Relaxed crystal structures

ErRh2Si2 (I4/mmm), relaxed in r2SCAN:
{"group": "I4/mmm", "cell": {"a": 4.022, "c": 9.894}, "sites": [["Er", "2a", 0, 0, 0], ["Rh", "4d", 0, 0.5, 0.25], ["Si", "4e", 0, 0, 0.3785]]}

CeOs2Si2 (I4/mmm), relaxed in PBEsol:
{"group": "I4/mmm", "cell": {"a": 4.146, "c": 9.721}, "sites": [["Ce", "2a", 0, 0, 0], ["Os", "4d", 0, 0.5, 0.25], ["Si", "4e", 0, 0, 0.3721]]}
